Relaxed structures: Pnma MoGe2(101) on C2/c Ta2O5(110)

2 cells of MoGe2(101) on 2 of Ta2O5(110), with [010] along [1-10]; the film is strained by +4.1% and −4.2% in the plane and +0.5% along its normal. The learned potential PET-MAD placed the film on the substrate, for up to three pairs of terminations. DFT then relaxed up to 6 Å on each side of the interface, with the rest of the substrate held and the rest of the film rigid, and the same atoms of each slab alone.

The interface (48 Ge, 24 Mo, 80 O and 32 Ta atoms), relaxed in r2SCAN+rVV10:
184
Lattice="-1.585 6.6548 0 -11.0218 0 0 0 0 48" pbc="T T F"
O -9.957 6.513 7.449
O -4.446 6.513 7.449
O -8.931 3.45 7.582
O -3.42 3.45 7.582
Ta -8.878 1.623 8.096
Ta -3.367 1.623 8.096
O -11.392 3.926 8.503
O -5.881 3.926 8.503
O -10.588 1.407 8.602
O -5.077 1.407 8.602
Ta -9.732 5.003 8.692
Ta -4.222 5.003 8.692
O -7.684 1.763 9.459
O -2.173 1.763 9.459
O -8.17 5.627 9.539
O -2.66 5.627 9.539
Ta -11.549 2.69 9.925
Ta -6.038 2.69 9.925
O -10.886 5.959 10.016
O -5.375 5.959 10.016
O -9.727 3.523 10.351
O -4.217 3.523 10.351
O -7.01 3.858 11.085
O -1.5 3.858 11.085
Ta -12.444 6.007 11.06
Ta -6.933 6.007 11.06
O -11.137 1.186 11.163
O -5.626 1.186 11.163
O -8.46 1.565 12.083
O -2.949 1.565 12.083
Ta -8.825 3.437 12.129
Ta -3.314 3.437 12.129
O -8.717 5.546 12.181
O -3.206 5.546 12.181
O -11.486 5.787 12.862
O -5.976 5.787 12.862
O -10.363 3.413 13.122
O -4.852 3.413 13.122
Ta -8.113 0.199 13.347
Ta -2.603 0.199 13.347
O -7.607 3.611 13.63
O -2.096 3.611 13.63
O -6.585 0.906 14.099
O -1.074 0.906 14.099
Ta -11.589 4.319 14.383
Ta -6.078 4.319 14.383
O -9.34 1.105 14.608
O -3.829 1.105 14.608
O -9.801 5.385 14.868
O -4.29 5.385 14.868
O -7.046 5.638 15.516
O -1.535 5.638 15.516
Ta -10.869 1.094 15.641
Ta -5.358 1.094 15.641
O -11.229 2.971 15.69
O -5.718 2.971 15.69
O -8.474 3.305 16.547
O -2.963 3.305 16.547
Ta -8.834 5.182 16.596
Ta -3.323 5.182 16.596
O -7.146 0.638 16.721
O -1.635 0.638 16.721
O -9.902 0.891 17.369
O -4.391 0.891 17.369
O -10.363 5.171 17.628
O -4.852 5.171 17.628
Ta -8.113 1.957 17.854
Ta -2.603 1.957 17.854
O -7.607 5.37 18.137
O -2.096 5.37 18.137
O -6.585 2.665 18.606
O -1.074 2.665 18.606
Ta -11.589 6.077 18.89
Ta -6.078 6.077 18.89
O -9.34 2.863 19.115
O -3.829 2.863 19.115
O -8.216 0.489 19.375
O -2.705 0.489 19.375
O -10.955 0.741 20.033
O -5.484 0.735 20.029
Ta -5.371 2.854 20.111
Ta -10.871 2.865 20.153
O -11.213 4.739 20.198
O -5.748 4.724 20.184
O -2.952 5.052 21.044
Ta -1.675 0.222 21.083
Ta -7.27 0.243 21.152
O -7.187 2.428 21.229
O -1.607 2.422 21.189
O -8.542 5.031 21.197
O -4.434 2.758 21.847
O -9.946 2.671 21.935
O -3.29 0.204 22.026
O -8.8 0.299 22.206
Ta -8.165 3.577 22.42
Ta -2.586 3.613 22.399
O -6.054 0.554 22.615
O -0.532 0.508 22.68
O -12.039 4.465 23.101
O -6.66 4.368 23.182
Ta -4.396 1.191 23.258
Ta -10.027 1.131 23.526
O -2.724 2.229 23.658
O -3.609 4.773 23.703
O -9.264 4.728 23.839
O -8.266 2.22 23.971
O -5.174 2.53 24.525
Ta -5.265 4.545 24.454
O -10.82 2.551 24.627
Ta -10.914 4.477 24.568
O -5.796 6.527 24.605
O -11.341 6.449 24.907
Ge -7.839 2.207 25.931
Ge -8.45 5.345 26.151
Ge -2.738 1.681 26.647
Mo -5.162 2.857 26.561
Mo -5.947 6.109 26.622
Ge -3.661 5.033 26.787
Mo -8.875 0.004 27.203
Mo -9.699 3.327 27.35
Ge -12.007 4.328 27.291
Ge -11.265 1.072 27.357
Ge -6.175 0.805 27.874
Ge -6.929 4.118 27.983
Ge -2.944 0.072 28.63
Ge -3.733 3.309 28.617
Ge -8.279 1.878 28.952
Ge -9.077 5.243 28.98
Mo -2.286 5.654 29.057
Mo -1.505 2.335 29.155
Mo -5.981 2.651 29.893
Ge -10.208 3.142 29.949
Mo -6.771 5.996 29.901
Ge -11.01 6.465 29.912
Ge -3.752 1.552 30.438
Ge -4.534 4.883 30.402
Ge -0.467 0.862 31.076
Ge -1.26 4.2 31.065
Mo -8.84 1.734 31.629
Mo -9.632 5.061 31.629
Ge -6.45 0.717 31.689
Ge -7.242 4.044 31.689
Mo -2.27 2.096 32.447
Ge -4.661 3.111 32.387
Mo -3.063 5.424 32.447
Ge -5.453 6.438 32.387
Ge -10.614 2.976 33.035
Ge -11.406 6.303 33.035
Ge -7.363 2.244 33.688
Ge -8.155 5.571 33.688
Ge -0.882 0.712 34.121
Ge -1.674 4.039 34.121
Mo -5.135 1.143 34.192
Mo -5.928 4.47 34.192
Mo -9.593 1.508 35.004
Mo -10.386 4.836 35.004
Ge -2.825 1.94 35.074
Ge -3.618 5.268 35.074
Ge -7.341 0.415 35.5
Ge -8.133 3.743 35.5
Ge -4.929 2.973 36.191
Ge -5.722 6.301 36.191
Mo -1.431 0.579 36.72
Mo -2.224 3.906 36.72
Ge -10.867 2.858 36.815
Ge -11.66 6.186 36.815
Ge -8.277 1.918 37.438
Ge -9.07 5.245 37.438
Mo -5.882 0.912 37.594
Mo -6.674 4.239 37.594
Ge -3.256 1.881 38.124
Ge -4.048 5.208 38.124
Ge -10.957 1.07 38.813
Ge -11.75 4.397 38.813
Mo -9.503 3.252 39.231
Mo -10.296 6.58 39.231
Ge -5.309 2.932 39.45
Ge -6.102 6.259 39.45
Mo -2.116 0.436 39.91
Mo -2.909 3.763 39.91
Ge -7.399 1.926 40.047
Ge -8.192 5.253 40.047
Ge -0.738 2.607 40.639
Ge -1.53 5.935 40.639

The strained slab of Pnma MoGe2(101) alone (48 Ge and 24 Mo atoms), relaxed in r2SCAN+rVV10:
72
Lattice="-1.585 6.6548 0 -11.0218 0 0 0 0 28" pbc="T T F"
Ge -7.843 2.064 6.722
Ge -8.636 5.392 6.722
Ge -3.04 1.558 7.234
Mo -5.346 2.735 7.249
Ge -3.832 4.885 7.234
Mo -6.138 6.062 7.249
Ge -0.31 0.96 7.943
Ge -1.103 4.288 7.943
Mo -9.807 3.244 7.965
Mo -10.6 6.571 7.965
Ge -6.324 0.705 8.505
Ge -7.117 4.033 8.505
Ge -3.859 3.257 9.193
Ge -4.652 6.585 9.193
Ge -8.412 1.804 9.618
Ge -9.205 5.132 9.618
Mo -1.631 2.229 9.689
Mo -2.424 5.557 9.689
Mo -6.103 2.572 10.493
Ge -10.357 3.042 10.548
Mo -6.896 5.899 10.493
Ge -11.15 6.369 10.548
Ge -3.868 1.457 11.006
Ge -4.661 4.785 11.006
Ge -0.612 0.767 11.66
Ge -1.405 4.095 11.66
Mo -8.971 1.64 12.237
Mo -9.764 4.967 12.237
Ge -6.581 0.623 12.298
Ge -7.374 3.95 12.298
Ge -4.792 3.017 12.996
Ge -5.585 6.344 12.996
Mo -2.401 2.002 13.056
Mo -3.194 5.33 13.056
Ge -10.745 2.882 13.644
Ge -11.537 6.209 13.644
Ge -7.494 2.15 14.297
Ge -8.287 5.477 14.297
Ge -1.013 0.618 14.729
Ge -1.805 3.946 14.729
Mo -5.267 1.049 14.8
Mo -6.059 4.377 14.8
Mo -9.725 1.415 15.613
Mo -10.517 4.742 15.613
Ge -2.956 1.847 15.683
Ge -3.749 5.174 15.683
Ge -7.472 0.321 16.108
Ge -8.264 3.649 16.108
Ge -5.061 2.879 16.799
Ge -5.853 6.207 16.799
Mo -1.563 0.485 17.329
Mo -2.355 3.812 17.329
Ge -10.999 2.764 17.424
Ge -11.791 6.092 17.424
Ge -8.409 1.824 18.046
Ge -9.201 5.151 18.046
Mo -6.013 0.818 18.203
Mo -6.806 4.145 18.203
Ge -3.387 1.787 18.732
Ge -4.179 5.114 18.732
Ge -11.089 0.976 19.421
Ge -11.881 4.303 19.421
Mo -9.634 3.158 19.839
Mo -10.427 6.486 19.839
Ge -5.441 2.838 20.059
Ge -6.233 6.165 20.059
Mo -2.247 0.342 20.519
Mo -3.04 3.669 20.519
Ge -7.53 1.832 20.655
Ge -8.323 5.16 20.655
Ge -0.869 2.514 21.247
Ge -1.661 5.841 21.247

The interface (48 Ge, 24 Mo, 80 O and 32 Ta atoms), relaxed in r2SCAN+rVV10:
184
Lattice="-1.585 6.6548 0 -11.0218 0 0 0 0 48" pbc="T T F"
O -9.957 6.513 7.269
O -4.446 6.513 7.269
O -8.931 3.45 7.403
O -3.42 3.45 7.403
Ta -8.878 1.623 7.916
Ta -3.367 1.623 7.916
O -11.392 3.926 8.323
O -5.881 3.926 8.323
O -10.588 1.407 8.423
O -5.077 1.407 8.423
Ta -9.732 5.003 8.512
Ta -4.222 5.003 8.512
O -7.684 1.763 9.28
O -2.173 1.763 9.28
O -8.17 5.627 9.36
O -2.66 5.627 9.36
Ta -11.549 2.69 9.745
Ta -6.038 2.69 9.745
O -10.886 5.959 9.836
O -5.375 5.959 9.836
O -9.727 3.523 10.172
O -4.217 3.523 10.172
O -7.01 3.858 10.906
O -1.5 3.858 10.906
Ta -12.444 6.007 10.88
Ta -6.933 6.007 10.88
O -11.137 1.186 10.983
O -5.626 1.186 10.983
O -8.46 1.565 11.903
O -2.949 1.565 11.903
Ta -8.825 3.437 11.95
Ta -3.314 3.437 11.95
O -8.717 5.546 12.002
O -3.206 5.546 12.002
O -11.486 5.787 12.682
O -5.976 5.787 12.682
O -10.363 3.413 12.942
O -4.852 3.413 12.942
Ta -8.113 0.199 13.167
Ta -2.603 0.199 13.167
O -7.607 3.611 13.451
O -2.096 3.611 13.451
O -6.585 0.906 13.92
O -1.074 0.906 13.92
Ta -11.589 4.319 14.203
Ta -6.078 4.319 14.203
O -9.34 1.105 14.429
O -3.829 1.105 14.429
O -9.801 5.385 14.689
O -4.29 5.385 14.689
O -7.046 5.638 15.337
O -1.535 5.638 15.337
Ta -10.869 1.094 15.461
Ta -5.358 1.094 15.461
O -11.229 2.971 15.511
O -5.718 2.971 15.511
O -8.474 3.305 16.367
O -2.963 3.305 16.367
Ta -8.834 5.182 16.416
Ta -3.323 5.182 16.416
O -7.146 0.638 16.541
O -1.635 0.638 16.541
O -9.902 0.891 17.189
O -4.391 0.891 17.189
O -10.363 5.171 17.449
O -4.852 5.171 17.449
Ta -8.113 1.957 17.674
Ta -2.603 1.957 17.674
O -7.607 5.37 17.958
O -2.096 5.37 17.958
O -6.585 2.665 18.427
O -1.074 2.665 18.427
Ta -11.589 6.077 18.71
Ta -6.078 6.077 18.71
O -9.34 2.863 18.936
O -3.829 2.863 18.936
O -8.216 0.489 19.196
O -2.705 0.489 19.196
O -10.979 0.735 19.858
O -5.468 0.739 19.852
Ta -10.888 2.857 19.925
Ta -5.359 2.868 19.955
O -11.244 4.727 20.005
O -5.731 4.737 20.015
Ta -7.18 0.242 20.941
O -8.484 5.063 20.899
Ta -1.756 0.223 20.964
O -7.148 2.426 21.013
O -1.661 2.429 21.015
O -3.054 5.044 20.998
O -4.457 2.705 21.699
O -9.949 2.781 21.694
O -8.804 0.263 21.948
O -3.3 0.256 21.991
Ta -2.674 3.513 22.226
Ta -8.037 3.636 22.22
O -6.016 0.533 22.481
O -0.535 0.612 22.461
O -1.095 4.455 22.832
O -6.465 4.415 22.931
Ta -9.935 1.302 23.099
Ta -4.446 1.101 23.383
O -9.108 4.848 23.499
O -2.8 2.211 23.602
O -8.286 2.322 23.552
O -3.701 4.674 23.706
Ta -10.799 4.684 24.1
O -10.758 2.718 24.41
Ta -5.324 4.431 24.411
O -5.291 2.509 24.467
O -11.359 6.563 24.498
O -5.812 6.365 24.682
Mo -11.004 3.079 26.415
Mo -11.822 6.391 26.482
Ge -1.371 0.921 26.726
Ge -2.163 4.224 26.687
Ge -8.379 3.876 26.938
Ge -7.583 0.585 27.019
Ge -5.086 3.381 27.266
Ge -4.265 0.011 27.528
Ge -9.576 1.731 28.055
Ge -10.364 5.036 28.076
Mo -2.864 2.228 28.207
Mo -3.619 5.564 28.203
Mo -7.314 2.519 28.946
Mo -8.074 5.865 28.93
Ge -11.541 2.968 29.053
Ge -12.32 6.309 29.08
Ge -5.821 4.731 29.329
Ge -5.063 1.51 29.372
Ge -1.814 0.736 30.141
Ge -2.602 4.067 30.143
Ge -7.755 0.582 30.745
Mo -10.159 1.598 30.709
Ge -8.542 3.91 30.745
Mo -10.944 4.913 30.712
Ge -5.989 2.994 31.422
Ge -6.779 6.32 31.403
Mo -3.606 1.972 31.509
Mo -4.405 5.291 31.505
Ge -0.918 2.847 32.094
Ge -1.71 6.174 32.094
Ge -8.689 2.115 32.747
Ge -9.482 5.443 32.747
Ge -2.208 0.583 33.18
Ge -3 3.911 33.18
Mo -6.461 1.014 33.251
Mo -7.254 4.342 33.251
Mo -10.919 1.38 34.063
Ge -4.151 1.812 34.133
Mo -11.712 4.707 34.063
Ge -4.944 5.139 34.133
Ge -8.688 0.277 34.564
Ge -9.481 3.605 34.564
Ge -6.235 2.877 35.219
Ge -7.027 6.204 35.219
Mo -2.746 0.441 35.791
Mo -3.539 3.768 35.791
Ge -1.164 2.732 35.882
Ge -1.957 6.06 35.882
Mo -7.207 0.797 36.587
Ge -9.609 1.821 36.556
Mo -7.999 4.125 36.587
Ge -10.401 5.148 36.556
Ge -4.487 1.692 37.236
Ge -5.28 5.02 37.236
Ge -1.285 0.97 37.92
Ge -2.078 4.297 37.92
Ge -6.591 2.755 38.248
Ge -7.384 6.082 38.248
Mo -10.846 3.188 38.358
Mo -11.638 6.516 38.358
Mo -3.464 0.204 39.161
Ge -7.763 0.665 39.187
Mo -4.256 3.532 39.161
Ge -8.556 3.992 39.187
Ge -2.002 2.509 39.789
Ge -2.794 5.836 39.789
Ge -9.595 1.906 40.332
Ge -10.387 5.234 40.332
Mo -7.085 2.622 40.734
Mo -7.878 5.95 40.734
Ge -4.914 1.459 40.807
Ge -5.707 4.786 40.807

The strained slab of Pnma MoGe2(101) alone (48 Ge and 24 Mo atoms), relaxed in r2SCAN+rVV10:
72
Lattice="-1.585 6.6548 0 -11.0218 0 0 0 0 28" pbc="T T F"
Mo -11.041 3.128 6.893
Mo -11.833 6.456 6.893
Ge -1.394 0.973 6.954
Ge -2.186 4.3 6.954
Ge -7.682 0.523 7.26
Ge -8.474 3.851 7.26
Ge -5.049 3.282 7.851
Ge -5.842 6.61 7.851
Ge -9.54 1.759 8.431
Ge -10.332 5.086 8.431
Mo -2.84 2.252 8.556
Mo -3.633 5.579 8.556
Mo -7.263 2.592 9.267
Mo -8.056 5.92 9.267
Ge -11.525 2.999 9.388
Ge -12.318 6.326 9.388
Ge -5.031 1.477 9.727
Ge -5.824 4.805 9.727
Ge -1.785 0.765 10.471
Ge -2.577 4.092 10.471
Ge -7.723 0.616 11.082
Mo -10.123 1.627 11.053
Ge -8.516 3.944 11.082
Mo -10.915 4.954 11.053
Ge -5.956 3.023 11.766
Ge -6.749 6.35 11.766
Mo -3.579 2.002 11.854
Mo -4.371 5.33 11.854
Ge -0.884 2.882 12.437
Ge -1.676 6.209 12.437
Ge -8.655 2.15 13.091
Ge -9.447 5.477 13.091
Ge -2.173 0.618 13.523
Ge -2.966 3.945 13.523
Mo -6.427 1.049 13.594
Mo -7.22 4.376 13.594
Mo -10.885 1.414 14.406
Mo -11.678 4.742 14.406
Ge -4.117 1.847 14.476
Ge -4.909 5.174 14.476
Ge -8.654 0.312 14.907
Ge -9.447 3.64 14.907
Ge -6.2 2.911 15.563
Ge -6.993 6.239 15.563
Mo -2.712 0.476 16.134
Mo -3.504 3.803 16.134
Ge -1.13 2.767 16.225
Ge -1.922 6.094 16.225
Mo -7.172 0.832 16.931
Ge -9.575 1.855 16.899
Mo -7.965 4.16 16.931
Ge -10.367 5.183 16.899
Ge -4.453 1.727 17.579
Ge -5.246 5.055 17.579
Ge -1.251 1.005 18.264
Ge -2.044 4.332 18.264
Ge -6.557 2.789 18.592
Ge -7.349 6.117 18.592
Mo -10.812 3.223 18.701
Mo -11.604 6.55 18.701
Mo -3.429 0.239 19.505
Ge -7.729 0.7 19.53
Mo -4.222 3.567 19.505
Ge -8.522 4.027 19.53
Ge -1.968 2.543 20.132
Ge -2.76 5.871 20.132
Ge -9.561 1.941 20.676
Ge -10.353 5.268 20.676
Mo -7.051 2.657 21.078
Mo -7.844 5.984 21.078
Ge -4.88 1.494 21.15
Ge -5.673 4.821 21.15

The interface (48 Ge, 24 Mo, 80 O and 32 Ta atoms), relaxed in r2SCAN+rVV10:
184
Lattice="-1.585 6.6548 0 -11.0218 0 0 0 0 46.08" pbc="T T F"
O -9.957 6.513 6.564
O -4.446 6.513 6.564
O -8.931 3.45 6.697
O -3.42 3.45 6.697
Ta -8.878 1.623 7.211
Ta -3.367 1.623 7.211
O -11.392 3.926 7.618
O -5.881 3.926 7.618
O -10.588 1.407 7.717
O -5.077 1.407 7.717
Ta -9.732 5.003 7.807
Ta -4.222 5.003 7.807
O -7.684 1.763 8.574
O -2.173 1.763 8.574
O -8.17 5.627 8.654
O -2.66 5.627 8.654
Ta -11.549 2.69 9.04
Ta -6.038 2.69 9.04
O -10.886 5.959 9.131
O -5.375 5.959 9.131
O -9.727 3.523 9.467
O -4.217 3.523 9.467
O -7.01 3.858 10.2
O -1.5 3.858 10.2
Ta -12.444 6.007 10.175
Ta -6.933 6.007 10.175
O -11.137 1.186 10.278
O -5.626 1.186 10.278
O -8.46 1.565 11.198
O -2.949 1.565 11.198
Ta -8.825 3.437 11.244
Ta -3.314 3.437 11.244
O -8.717 5.546 11.297
O -3.206 5.546 11.297
O -11.486 5.787 11.977
O -5.976 5.787 11.977
O -10.363 3.413 12.237
O -4.852 3.413 12.237
Ta -8.113 0.199 12.462
Ta -2.603 0.199 12.462
O -7.607 3.611 12.745
O -2.096 3.611 12.745
O -6.585 0.906 13.215
O -1.074 0.906 13.215
Ta -11.589 4.319 13.498
Ta -6.078 4.319 13.498
O -9.34 1.105 13.723
O -3.829 1.105 13.723
O -9.801 5.385 13.983
O -4.29 5.385 13.983
O -7.046 5.638 14.631
O -1.535 5.638 14.631
Ta -10.869 1.094 14.756
Ta -5.358 1.094 14.756
O -11.229 2.971 14.805
O -5.718 2.971 14.805
O -8.474 3.305 15.662
O -2.963 3.305 15.662
Ta -8.834 5.182 15.711
Ta -3.323 5.182 15.711
O -7.146 0.638 15.836
O -1.635 0.638 15.836
O -9.902 0.891 16.484
O -4.391 0.891 16.484
O -10.363 5.171 16.744
O -4.852 5.171 16.744
Ta -8.113 1.957 16.969
Ta -2.603 1.957 16.969
O -7.607 5.37 17.252
O -2.096 5.37 17.252
O -6.585 2.665 17.721
O -1.074 2.665 17.721
Ta -11.589 6.077 18.005
Ta -6.078 6.077 18.005
O -9.34 2.863 18.23
O -3.829 2.863 18.23
O -8.216 0.489 18.49
O -2.705 0.489 18.49
O -10.961 0.739 19.143
O -5.487 0.733 19.161
Ta -10.869 2.856 19.25
Ta -5.37 2.881 19.253
O -11.213 4.734 19.307
O -5.724 4.745 19.321
O -2.877 5.095 20.135
Ta -7.185 0.241 20.204
Ta -1.74 0.283 20.249
O -1.653 2.419 20.261
O -8.47 5.067 20.309
O -7.174 2.442 20.384
O -10 2.662 21.006
O -4.412 2.713 20.978
O -8.847 0.135 21.187
O -3.35 0.249 21.173
Ta -2.544 3.701 21.434
Ta -8.153 3.614 21.64
O -6.119 0.574 21.807
O -0.618 0.587 21.806
Ta -9.896 1.039 22.392
O -1.092 4.359 22.403
Ta -4.492 1.229 22.462
O -6.701 4.29 22.548
O -3.764 4.76 22.574
O -2.645 2.195 22.797
O -9.375 4.712 22.889
O -8.533 2.251 22.981
Ta -5.157 4.594 23.731
O -4.976 2.575 23.814
O -5.717 6.571 23.797
Ta -10.875 4.573 23.901
O -11.413 6.51 23.893
O -11.321 2.621 24.321
Ge -2.09 1.997 24.581
Ge -2.664 5.273 25.118
Ge -7.577 0.383 25.552
Ge -8.362 3.751 25.568
Mo -4.032 3.171 25.748
Mo -4.725 6.493 25.695
Mo -11.356 6.037 26.308
Mo -10.512 2.823 26.391
Ge -7.133 5.691 26.404
Ge -6.408 2.414 26.46
Ge -0.962 0.616 26.814
Ge -1.781 3.747 26.892
Ge -4.282 1.287 27.59
Ge -5.056 4.648 27.645
Mo -6.931 0.4 28.155
Ge -9.296 1.429 28.164
Mo -7.735 3.756 28.206
Ge -10.118 4.754 28.191
Ge -1.654 5.662 28.829
Ge -0.848 2.346 28.902
Mo -2.435 0.059 28.977
Mo -3.24 3.374 28.999
Ge -5.92 2.506 29.554
Ge -6.713 5.845 29.553
Ge -9.203 3.221 30.216
Ge -9.992 6.555 30.202
Ge -3.852 1.432 30.637
Ge -4.645 4.76 30.637
Mo -10.62 1.001 30.708
Mo -11.413 4.329 30.708
Mo -6.162 0.636 31.521
Mo -6.955 3.963 31.521
Ge -1.909 0.204 31.591
Ge -2.701 3.531 31.591
Ge -8.393 1.738 32.022
Ge -9.186 5.065 32.022
Ge -0.618 2.466 32.677
Ge -1.41 5.794 32.677
Mo -3.297 1.588 33.264
Ge -5.687 2.605 33.325
Mo -4.089 4.915 33.264
Ge -6.479 5.932 33.325
Ge -7.476 0.211 34.023
Ge -8.268 3.538 34.023
Mo -9.867 1.225 34.083
Mo -10.659 4.552 34.083
Ge -1.526 0.334 34.668
Ge -2.318 3.661 34.668
Ge -4.772 1.054 35.309
Ge -5.564 4.381 35.309
Mo -7.005 2.17 35.803
Ge -11.261 2.613 35.757
Mo -7.798 5.497 35.803
Ge -12.053 5.94 35.757
Mo -2.555 1.802 36.623
Mo -3.348 5.129 36.623
Ge -9.321 1.373 36.674
Ge -10.113 4.7 36.674
Ge -4.795 2.853 37.143
Ge -5.588 6.18 37.143
Ge -7.247 0.304 37.775
Ge -8.04 3.631 37.775
Ge -1.158 0.552 38.288
Mo -10.711 2.782 38.328
Ge -1.951 3.879 38.288
Mo -11.503 6.109 38.328
Ge -4.023 1.186 39.068
Mo -6.302 2.343 39.074
Ge -4.815 4.513 39.068
Mo -7.094 5.67 39.074
Ge -8.737 1.598 39.568
Ge -9.53 4.926 39.568

The strained slab of Pnma MoGe2(101) alone (48 Ge and 24 Mo atoms), relaxed in r2SCAN+rVV10:
72
Lattice="-1.585 6.6548 0 -11.0218 0 0 0 0 28" pbc="T T F"
Ge -1.824 2.094 6.71
Ge -2.617 5.422 6.71
Ge -8.428 1.391 7.333
Ge -9.22 4.719 7.333
Mo -3.985 3.257 7.452
Mo -4.778 6.585 7.452
Ge -6.381 2.494 7.956
Ge -7.174 5.822 7.956
Mo -10.562 2.743 8.163
Mo -11.355 6.07 8.163
Ge -1.014 0.56 8.54
Ge -1.806 3.888 8.54
Ge -4.368 1.356 9.273
Ge -5.16 4.683 9.273
Mo -6.975 0.47 9.796
Mo -7.767 3.797 9.796
Ge -9.377 1.42 9.957
Ge -10.169 4.747 9.957
Ge -0.91 2.375 10.555
Ge -1.703 5.703 10.555
Mo -2.498 0.093 10.652
Mo -3.29 3.42 10.652
Ge -5.996 2.53 11.197
Ge -6.788 5.858 11.197
Ge -9.215 3.259 11.882
Ge -10.007 6.586 11.882
Ge -3.898 1.459 12.315
Ge -4.691 4.787 12.315
Mo -10.666 1.028 12.386
Mo -11.459 4.355 12.386
Mo -6.208 0.663 13.198
Mo -7.001 3.99 13.198
Ge -1.955 0.231 13.268
Ge -2.748 3.558 13.268
Ge -8.44 1.765 13.699
Ge -9.232 5.092 13.699
Ge -0.664 2.493 14.354
Ge -1.456 5.821 14.354
Mo -3.343 1.615 14.942
Mo -4.136 4.942 14.942
Ge -5.733 2.632 15.002
Ge -6.526 5.959 15.002
Ge -7.522 0.237 15.7
Ge -8.315 3.565 15.7
Mo -9.913 1.252 15.76
Mo -10.705 4.579 15.76
Ge -1.572 0.36 16.345
Ge -2.365 3.688 16.345
Ge -4.818 1.081 16.986
Ge -5.61 4.408 16.986
Ge -11.307 2.64 17.435
Ge -12.099 5.967 17.435
Mo -7.051 2.196 17.48
Mo -7.844 5.524 17.48
Mo -2.601 1.829 18.3
Mo -3.394 5.156 18.3
Ge -9.367 1.399 18.352
Ge -10.16 4.727 18.352
Ge -4.841 2.88 18.82
Ge -5.634 6.207 18.82
Ge -7.294 0.331 19.452
Ge -8.086 3.658 19.452
Ge -1.204 0.579 19.965
Mo -10.757 2.808 20.006
Ge -1.997 3.906 19.965
Mo -11.549 6.136 20.006
Ge -4.069 1.212 20.745
Ge -4.861 4.54 20.745
Mo -6.348 2.369 20.751
Mo -7.14 5.697 20.751
Ge -8.784 1.625 21.245
Ge -9.576 4.952 21.245
